Relaxed structures: Pm-3m ScAl3(100) on Pmmn Cu3Sn(001)

4 cells of ScAl3(100) on 3 of Cu3Sn(001), with [010] along [100]; the film is strained by +5.0% and +0.4% in the plane and −1.5% along its normal. The learned potential PET-MAD placed the film on the substrate, for up to three pairs of terminations. DFT then relaxed up to 6 Å on each side of the interface, with the rest of the substrate held and the rest of the film rigid, and the same atoms of each slab alone.

The interface (36 Al, 54 Cu, 12 Sc and 18 Sn atoms), relaxed in r2SCAN+rVV10:
120
Lattice="4.282 0 0 0 16.3784 0 0 0 38.4" pbc="T T F"
Sn 2.14 0.001 6.776
Sn 2.14 5.46 6.776
Sn 2.14 10.92 6.776
Cu 2.141 2.728 7.179
Cu 2.141 8.188 7.179
Cu 2.141 13.647 7.179
Cu 0.002 1.388 7.699
Cu 0 4.071 7.702
Cu 0.002 6.847 7.699
Cu 0 9.53 7.702
Cu 0.002 12.307 7.699
Cu 0 14.99 7.702
Cu 2.141 1.312 9.223
Cu 2.141 4.147 9.223
Cu 2.141 6.771 9.223
Cu 2.141 9.606 9.223
Cu 2.141 12.231 9.223
Cu 2.141 15.066 9.223
Cu 4.281 0.001 9.844
Cu 4.281 5.46 9.844
Cu 4.281 10.92 9.844
Sn 0.002 2.73 10.078
Sn 0.002 8.189 10.078
Sn 0.002 13.649 10.078
Sn 2.141 0 11.582
Sn 2.141 5.46 11.582
Sn 2.141 10.919 11.582
Cu 2.141 2.73 11.767
Cu 2.141 8.189 11.767
Cu 2.141 13.649 11.767
Cu 0 1.378 12.46
Cu 0 4.081 12.46
Cu 0 6.838 12.46
Cu 0 9.541 12.46
Cu 0 12.297 12.46
Cu 0 15 12.46
Cu 2.141 1.351 13.945
Cu 2.141 4.108 13.945
Cu 2.141 6.811 13.945
Cu 2.141 9.568 13.945
Cu 2.141 12.27 13.945
Cu 2.141 15.027 13.945
Cu 0 5.47 14.614
Cu 0 10.917 14.607
Cu 0 16.369 14.613
Sn 0 2.73 14.815
Sn 0 13.661 14.847
Sn 0 8.175 14.857
Sn 2.141 5.468 16.336
Sn 2.141 10.915 16.292
Sn 2.141 16.372 16.332
Cu 2.141 2.729 16.471
Cu 2.141 8.154 16.639
Cu 2.141 13.683 16.599
Cu 0 9.598 17.148
Cu 0 12.244 17.141
Cu 0 1.391 17.189
Cu 0 4.066 17.189
Cu 0 6.769 17.217
Cu 0 15.062 17.209
Cu 2.141 1.333 18.648
Cu 2.141 4.116 18.646
Cu 2.141 9.672 18.703
Cu 2.141 12.193 18.68
Cu 2.14 6.672 18.925
Cu 2.141 15.154 18.897
Sn 4.281 8.229 19.398
Sn 0 13.611 19.397
Cu 0 0.035 19.465
Sn 0 2.724 19.532
Cu 4.281 5.411 19.465
Cu 0 10.925 19.455
Sc 2.14 0.781 21.423
Sc 2.14 4.655 21.424
Sc 2.14 8.912 21.462
Sc 2.14 12.891 21.452
Al 4.281 6.7 21.667
Al 4.281 15.114 21.673
Al 4.281 10.903 21.862
Al 4.281 2.717 22.134
Al 2.14 6.798 23.541
Al 2.14 15.01 23.539
Al 4.281 8.816 23.597
Al 2.14 10.905 23.632
Al 4.281 12.993 23.596
Al 4.281 0.611 23.679
Al 2.14 2.716 23.715
Al 4.281 4.823 23.678
Al 4.281 10.905 25.623
Sc 2.14 0.635 25.688
Al 4.281 2.716 25.668
Sc 2.14 4.795 25.688
Al 4.281 6.824 25.674
Sc 2.14 8.839 25.656
Sc 2.14 12.97 25.657
Al 4.281 14.985 25.672
Al 0 0.669 27.7
Al 2.139 2.715 27.697
Al 0 4.764 27.7
Al 2.139 6.809 27.697
Al 0 8.859 27.7
Al 2.139 10.904 27.697
Al 0 12.953 27.7
Al 2.139 14.999 27.697
Sc 2.14 0.668 29.697
Sc 2.14 4.763 29.697
Sc 2.14 8.857 29.697
Sc 2.14 12.952 29.697
Al 0 2.718 29.759
Al 0 6.812 29.759
Al 0 10.907 29.759
Al 0 15.002 29.759
Al 4.281 0.672 31.744
Al 4.281 4.766 31.744
Al 4.281 8.861 31.744
Al 4.281 12.955 31.744
Al 2.146 2.712 31.759
Al 2.146 6.807 31.759
Al 2.146 10.901 31.759
Al 2.146 14.996 31.759

The strained slab of Pm-3m ScAl3(100) alone (36 Al and 12 Sc atoms), relaxed in r2SCAN+rVV10:
48
Lattice="4.282 0 0 0 16.3784 0 0 0 24" pbc="T T F"
Sc 2.139 0.665 6.89
Sc 2.139 4.76 6.89
Sc 2.139 8.854 6.89
Sc 2.139 12.949 6.89
Al 4.281 2.712 7.001
Al 4.281 6.806 7.001
Al 4.281 10.901 7.001
Al 4.281 14.995 7.001
Al 4.28 0.664 8.902
Al 2.139 2.712 8.906
Al 4.28 4.758 8.902
Al 2.139 6.807 8.906
Al 4.28 8.853 8.902
Al 2.139 10.901 8.906
Al 4.28 12.948 8.902
Al 2.139 14.996 8.906
Sc 2.139 0.665 10.957
Al 4.28 2.712 10.96
Sc 2.139 4.759 10.957
Al 4.28 6.806 10.96
Sc 2.139 8.854 10.957
Al 4.28 10.901 10.96
Sc 2.139 12.948 10.957
Al 4.28 14.996 10.96
Al 4.281 0.665 12.992
Al 2.137 2.71 12.989
Al 4.281 4.76 12.992
Al 2.137 6.805 12.989
Al 4.281 8.854 12.992
Al 2.137 10.9 12.989
Al 4.281 12.949 12.992
Al 2.137 14.994 12.989
Sc 2.138 0.663 14.989
Sc 2.138 4.758 14.989
Sc 2.138 8.853 14.989
Sc 2.138 12.947 14.989
Al 4.28 2.713 15.05
Al 4.28 6.808 15.05
Al 4.28 10.903 15.05
Al 4.28 14.997 15.05
Al 4.279 0.667 17.036
Al 4.279 4.762 17.036
Al 4.279 8.856 17.036
Al 4.279 12.951 17.036
Al 2.145 2.708 17.05
Al 2.145 6.802 17.05
Al 2.145 10.897 17.05
Al 2.145 14.992 17.05

The interface (36 Al, 54 Cu, 12 Sc and 18 Sn atoms), relaxed in r2SCAN+rVV10:
120
Lattice="4.282 0 0 0 16.3784 0 0 0 38.4" pbc="T T F"
Sn 2.14 0.001 6.781
Sn 2.14 5.46 6.781
Sn 2.14 10.92 6.781
Cu 2.141 2.728 7.184
Cu 2.141 8.188 7.184
Cu 2.141 13.647 7.184
Cu 0.002 1.388 7.705
Cu 0 4.071 7.707
Cu 0.002 6.847 7.705
Cu 0 9.53 7.707
Cu 0.002 12.307 7.705
Cu 0 14.99 7.707
Cu 2.141 1.312 9.228
Cu 2.141 4.147 9.228
Cu 2.141 6.771 9.228
Cu 2.141 9.606 9.228
Cu 2.141 12.231 9.228
Cu 2.141 15.066 9.228
Cu 4.281 0.001 9.849
Cu 4.281 5.46 9.849
Cu 4.281 10.92 9.849
Sn 0.002 2.73 10.083
Sn 0.002 8.189 10.083
Sn 0.002 13.649 10.083
Sn 2.141 0 11.587
Sn 2.141 5.46 11.587
Sn 2.141 10.919 11.587
Cu 2.141 2.73 11.772
Cu 2.141 8.189 11.772
Cu 2.141 13.649 11.772
Cu 0 1.378 12.465
Cu 0 4.081 12.465
Cu 0 6.838 12.465
Cu 0 9.541 12.465
Cu 0 12.297 12.465
Cu 0 15 12.465
Cu 2.141 1.351 13.951
Cu 2.141 4.108 13.951
Cu 2.141 6.811 13.951
Cu 2.141 9.568 13.951
Cu 2.141 12.27 13.951
Cu 2.141 15.027 13.951
Cu 0 0.017 14.608
Cu 0 5.459 14.606
Cu 0 10.902 14.607
Sn 0 2.742 14.868
Sn 0 8.177 14.867
Sn 0 13.649 14.858
Sn 2.142 5.46 16.3
Sn 2.142 10.953 16.303
Sn 2.141 16.344 16.303
Cu 2.141 13.648 16.541
Cu 2.141 2.743 16.634
Cu 2.142 8.176 16.629
Cu 0 1.292 17.133
Cu 0.001 9.626 17.133
Cu 0.001 12.322 17.247
Cu 0 14.976 17.248
Cu 0.001 4.159 17.26
Cu 0.001 6.762 17.261
Cu 2.141 1.246 18.657
Cu 2.142 4.225 18.749
Cu 2.142 6.698 18.748
Cu 2.142 9.67 18.655
Cu 2.142 12.263 18.732
Cu 2.142 15.032 18.731
Sn 4.281 2.613 19.414
Sn 0 8.306 19.417
Cu 0.003 10.921 19.422
Cu 0.002 16.376 19.423
Cu 0.003 5.46 19.647
Sn 0.001 13.648 19.594
Al 2.148 0.63 21.017
Al 2.149 10.293 21.012
Al 2.15 5.459 21.221
Al 2.148 13.646 21.629
Al 0.011 3.856 21.749
Al 0.011 7.06 21.75
Al 0.009 11.711 21.772
Al 0.008 15.583 21.77
Al 0.011 1.394 23.559
Al 0.011 9.519 23.56
Sc 2.152 3.415 23.651
Sc 2.151 7.498 23.653
Sc 2.151 11.567 23.671
Al 0.009 13.646 23.711
Sc 2.15 15.725 23.671
Al 0.011 5.457 23.91
Al 2.151 1.378 25.669
Al 0.011 3.359 25.703
Al 2.152 5.456 25.712
Al 0.011 7.554 25.703
Al 2.151 9.536 25.669
Al 0.01 11.571 25.698
Al 2.151 13.646 25.699
Al 0.01 15.721 25.698
Al 0.012 1.363 27.727
Sc 2.151 3.409 27.719
Al 0.012 5.458 27.727
Sc 2.151 7.503 27.719
Al 0.012 9.552 27.727
Sc 2.151 11.598 27.719
Al 0.012 13.647 27.727
Sc 2.151 15.693 27.719
Al 2.152 1.363 29.771
Al 0.012 3.413 29.769
Al 2.152 5.457 29.771
Al 0.012 7.507 29.769
Al 2.152 9.552 29.771
Al 0.012 11.602 29.769
Al 2.152 13.646 29.771
Al 0.012 15.697 29.769
Al 0.012 1.365 31.743
Al 0.012 5.459 31.743
Al 0.012 9.554 31.743
Al 0.012 13.648 31.743
Sc 2.152 3.411 31.752
Sc 2.152 7.505 31.752
Sc 2.152 11.6 31.752
Sc 2.152 15.695 31.752

The strained slab of Pm-3m ScAl3(100) alone (36 Al and 12 Sc atoms), relaxed in r2SCAN+rVV10:
48
Lattice="4.282 0 0 0 16.3784 0 0 0 24" pbc="T T F"
Al 2.159 1.36 6.881
Al 0.016 3.409 6.907
Al 2.159 5.455 6.881
Al 0.016 7.503 6.907
Al 2.159 9.55 6.881
Al 0.016 11.598 6.907
Al 2.159 13.644 6.881
Al 0.016 15.693 6.907
Al 0.016 1.361 8.927
Al 0.016 5.455 8.927
Al 0.016 9.55 8.927
Al 0.016 13.645 8.927
Sc 2.156 3.408 8.977
Sc 2.156 7.502 8.977
Sc 2.156 11.597 8.977
Sc 2.156 15.692 8.977
Al 2.157 1.361 11.005
Al 0.015 3.409 10.992
Al 2.157 5.455 11.005
Al 0.015 7.503 10.992
Al 2.157 9.55 11.005
Al 0.015 11.598 10.992
Al 2.157 13.644 11.005
Al 0.015 15.692 10.992
Al 0.017 1.362 13.027
Sc 2.156 3.408 13.02
Al 0.017 5.457 13.027
Sc 2.156 7.502 13.02
Al 0.017 9.551 13.027
Sc 2.156 11.597 13.02
Al 0.017 13.646 13.027
Sc 2.156 15.691 13.02
Al 2.158 1.361 15.071
Al 0.017 3.412 15.07
Al 2.158 5.456 15.071
Al 0.017 7.506 15.07
Al 2.158 9.551 15.071
Al 0.017 11.601 15.07
Al 2.158 13.645 15.071
Al 0.017 15.695 15.07
Al 0.017 1.363 17.044
Al 0.017 5.458 17.044
Al 0.017 9.553 17.044
Al 0.017 13.647 17.044
Sc 2.157 3.41 17.052
Sc 2.157 7.504 17.052
Sc 2.157 11.599 17.052
Sc 2.157 15.694 17.052
